Relaxed surfaces of TaMnMg4N6 (C2)

Miller indices refer to the conventional cell with roughly a = 5.2 Å, b = 9.1 Å, c = 5.2 Å, beta = 109.5°. A slab's termination, or an adsorbate's site, needn't be the most stable one. Unless it was free, the lattice is the bulk crystal's, which may come from another functional.

A (10-1) slab with O added as an adsorbate (16 Mg, 4 Mn, 24 N, 1 O and 4 Ta atoms, net moment 8 μB), relaxed in r2SCAN with the first 24 atoms held:
49
Lattice="6.0993 0 0 0 9.0934 0 0 0 21.5804" pbc="T T F"
N 5.006 2.705 6.09
N 1.194 0.144 6.175
Mg 2.956 1.466 6.248
Mg 0.079 4.539 6.211
N 4.653 6.129 6.155
N 1.74 3.126 6.336
Mg 3.047 4.764 6.26
N 1.508 6.21 6.321
N 4.583 0.004 6.398
Mg 3.082 7.575 6.374
Mn 5.838 1.3 6.53
Ta 6.095 7.461 6.462
N 6.056 1.513 8.319
Ta 1.564 3.132 8.285
N 0.061 4.499 8.428
N 2.974 4.616 8.441
N 0.039 7.469 8.397
Mg 1.491 0.018 8.489
Mg 4.565 3.029 8.502
Mg 4.56 5.993 8.473
Mn 1.597 6.115 8.508
N 2.944 7.497 8.54
Mg 4.431 0.002 8.557
N 2.961 1.581 8.576
N 1.556 2.944 10.538
N 1.517 6.136 10.505
Mg 6.037 7.597 10.535
Mg 6.061 1.455 10.619
Mn 2.923 1.572 10.6
Mg 2.98 4.542 10.58
Mg 0.043 4.578 10.565
N 4.446 9.061 10.622
N 1.532 0.029 10.711
N 4.47 2.931 10.679
Ta 2.945 7.666 10.745
N 4.522 6.076 10.754
Ta 4.57 2.964 12.619
Mn 4.488 5.908 12.564
Mg 1.447 3.045 12.715
N 5.942 4.614 12.744
N 3.072 7.453 12.701
Mg 4.436 0.085 12.784
N 3.016 1.645 12.751
Mg 1.487 0.19 12.912
N 5.969 1.594 12.914
N 3.186 4.592 12.869
Mg 1.585 5.939 12.901
N 5.622 7.455 13.102
O 0.606 7.49 13.839

A (10-1) slab (16 Mg, 4 Mn, 24 N and 4 Ta atoms, net moment 8 μB), relaxed in r2SCAN with the first 24 atoms held:
48
Lattice="6.0993 0 0 0 9.0934 0 0 0 21.5804" pbc="T T F"
N 5.006 2.705 6.09
N 1.194 0.144 6.175
Mg 2.956 1.466 6.248
Mg 0.079 4.539 6.211
N 4.653 6.129 6.155
N 1.74 3.126 6.336
Mg 3.047 4.764 6.26
N 1.508 6.21 6.321
N 4.583 0.004 6.398
Mg 3.082 7.575 6.374
Mn 5.838 1.3 6.53
Ta 6.095 7.461 6.462
N 6.056 1.513 8.319
Ta 1.564 3.132 8.285
N 0.061 4.499 8.428
N 2.974 4.616 8.441
N 0.039 7.469 8.397
Mg 1.491 0.018 8.489
Mg 4.565 3.029 8.502
Mg 4.56 5.993 8.473
Mn 1.597 6.115 8.508
N 2.944 7.497 8.54
Mg 4.431 0.002 8.557
N 2.961 1.581 8.576
N 1.541 2.94 10.537
N 1.524 6.126 10.472
Mg 6.039 1.457 10.638
Mn 2.909 1.568 10.615
Mg 0.042 4.55 10.552
Mg 2.982 4.553 10.615
Mg 6.037 7.582 10.616
N 4.428 9.064 10.62
N 1.534 0.037 10.679
N 4.451 2.931 10.682
N 4.515 6.076 10.724
Ta 2.943 7.676 10.728
Mn 4.654 5.999 12.518
Ta 4.505 2.964 12.628
N 2.994 1.607 12.718
N 5.925 4.573 12.718
N 2.989 7.504 12.717
Mg 1.42 0.125 12.846
Mg 1.433 3.051 12.75
Mg 1.486 6.006 12.846
Mg 4.494 9.068 12.827
N 5.949 1.597 12.919
N 3.185 4.606 12.875
N 5.826 7.34 12.867
